Relaxed structures: LaRhAl4Si2

One point defect at a time was put into LaRhAl4Si2: Rh vacancy; C interstitial. The perfect cell has 32 atoms. Its lattice was held, and the atoms relaxed.

A neutral Rh vacancy in LaRhAl4Si2 (P4/mmm), 32-atom cell, relaxed in r2SCAN:
{"group": "I4/mmm", "cell": {"a": 8.511, "c": 16.028}, "sites": [["Al", "16n", 0, 0.2473, 0.0828], ["Al", "16n", 0, 0.2496, 0.4167], ["La", "4d", 0, 0.5, 0.25], ["La", "4e", 0, 0, 0.2533], ["Rh", "2b", 0, 0, 0.5], ["Rh", "4c", 0, 0.5, 0], ["Si", "16m", 0.2474, 0.2474, 0.1771]]}

A neutral Rh vacancy in LaRhAl4Si2 (P4/mmm), 32-atom cell, relaxed in PBEsol:
{"group": "I4/mmm", "cell": {"a": 8.462, "c": 15.96}, "sites": [["Al", "16n", 0, 0.2459, 0.083], ["Al", "16n", 0, 0.2498, 0.4159], ["La", "4d", 0, 0.5, 0.25], ["La", "4e", 0, 0, 0.2531], ["Rh", "2b", 0, 0, 0.5], ["Rh", "4c", 0, 0.5, 0], ["Si", "16m", 0.2474, 0.2474, 0.1773]]}

A neutral C interstitial in LaRhAl4Si2 (P4/mmm), 32-atom cell, relaxed in r2SCAN:
33
Lattice="0 8.5108 0 -8.5108 0 0 4.2554 4.2554 8.0138" pbc="T T T"
La -0.049 0.016 0.012
La -4.291 4.284 0.107
Si -2.217 2.189 1.166
Si -6.386 6.359 1.166
Si -2.162 6.413 1.165
Si -6.333 2.242 1.256
C 0.991 1.055 1.989
Al -4.25 2.131 2.699
Al -0.253 2.309 2.741
Al -6.444 4.325 2.699
Al -2.191 4.324 2.699
Al -4.251 6.384 2.699
Al -0.032 6.376 2.66
Al -6.266 8.322 2.741
Al -2.199 8.543 2.66
Rh 0.003 8.578 3.93
Rh -4.3 4.275 4.04
Rh -0.061 4.323 4.064
Rh -4.252 8.514 4.064
Al -0.03 6.48 5.323
Al -2.095 8.546 5.323
Al -2.175 4.304 5.371
Al 2.084 4.28 5.359
Al -4.271 6.4 5.371
Al 2.1 8.535 5.383
Al -4.295 10.66 5.359
Al -0.04 10.675 5.383
Si -2.147 6.428 6.902
Si 2.091 6.42 6.872
Si 2.074 10.649 6.874
Si -2.155 10.666 6.872
La 0.004 4.29 7.967
La 4.226 8.579 7.967

A neutral C interstitial in LaRhAl4Si2 (P4/mmm), 32-atom cell, relaxed in PBEsol:
33
Lattice="0 8.4619 0 -8.4619 0 0 4.231 4.231 7.98" pbc="T T T"
La -4.266 4.261 0.095
Si -2.213 2.179 1.154
Si -6.347 6.313 1.154
Si -2.145 6.381 1.157
Si -6.324 2.202 1.255
C 0.945 9.471 2.002
Al -0.029 6.351 2.636
Al -2.175 8.497 2.636
Al -4.236 2.117 2.682
Al -0.262 2.32 2.718
Al -6.409 4.29 2.682
Al -2.182 4.31 2.676
Al -4.216 6.344 2.676
Al -6.206 8.264 2.718
Rh 0.018 8.544 3.904
Rh -4.279 4.247 4.021
Rh -0.061 4.311 4.052
Rh -4.215 8.465 4.052
Al -0.03 6.453 5.314
Al -2.073 8.496 5.314
Al -2.164 4.281 5.361
Al 2.071 4.26 5.351
Al -4.245 6.362 5.361
Al 2.094 8.494 5.366
Al -4.266 10.597 5.351
Al -0.032 10.62 5.366
Si 2.08 6.387 6.84
Si -2.139 10.606 6.84
Si 2.064 10.59 6.845
Si -2.141 6.386 6.884
La 0.005 4.262 7.938
La 4.198 8.531 7.938
La 4.175 4.239 7.971
